Monoclinic Fr2Li3I4Br from first principles

Fr2Li3I4Br was derived from Fr2Li3I5 (C2/m; itself a constructed crystal) by replacing 20% of the I by Br in an ordered pattern.

r2SCAN: meta-GGA DFT (our DFT code), gave the structure
PBEsol: plane-wave DFT (our DFT code), relaxed for itself
PET-MAD-S 1.6+D3(BJ): machine-learned potential, relaxed for itself

Computing times, on virtual CPUs of a shared AMD EPYC server
Method | k-points | One run
r2SCAN (our DFT code) | 6×6×6 | 95 s on 2 CPUs
PBEsol (our DFT code) | 6×6×6 | 76 s on 2 CPUs
r2SCAN+D3(BJ)-ATM (our DFT code) | 6×6×6 | 52 s on 2 CPUs
HSE06 (VASP) | 3×3×3 | not given
DD-RSH-CAM (VASP) | 3×3×3 | not given
PET-MAD-S 1.6+D3(BJ) | n/a | under 1 s on 1 CPU
One run is the wall time to compute the 10-atom cell from scratch, at fixed geometry with those k-points, plus any analysis of its bands, orbitals and charges, which differs between methods. One run of DD-RSH-CAM (VASP) leaves out the run for its permittivity.

Spin-orbit coupling is left out of the properties listed below, though the crystal holds I. The formation energy's elemental references include the Br2 molecule and the I2 molecule.

Band gap (eV): r2SCAN gives 4.39, PBEsol gives 3.67
Formation energy (eV/atom): r2SCAN gives −1.705, PBEsol gives −1.536, PET-MAD-S 1.6+D3(BJ) gives −1.767
Volume per atom (Å³): r2SCAN gives 38.63, PBEsol gives 36.46, PET-MAD-S 1.6+D3(BJ) gives 37.04
Mean static permittivity: r2SCAN gives 10.1, PBEsol gives 8.2

In r2SCAN the gap is direct; the valence edge is mainly I p. The hybrid DD-RSH-CAM in the program VASP disagrees on the band gap, giving 6.30 eV.

At 0 K, r2SCAN finds no imaginary vibration at the zone centre. Its r2SCAN energy of mixing from Fr2Li3I5 and Fr2Li3Br5 in the C2/m structure is −7 meV/atom.

The crystal is monoclinic (C2/m). Its primitive cell in POSCAR format:
Fr2Li3I4Br
1.0
0 -4.7053 0
-8.4252 2.3527 -0.0451
-3.7801 2.3527 -9.7659
Li Br I Fr
3 1 4 2
Direct
0 0 0
0.5444 0.7842 0.3046
0.4556 0.2158 0.6954
0.5 0.5 0.5
0.8664 0.0413 0.6916
0.1336 0.9587 0.3084
0.602 0.2646 0.9395
0.398 0.7354 0.0605
0.8196 0.3534 0.2857
0.1804 0.6466 0.7143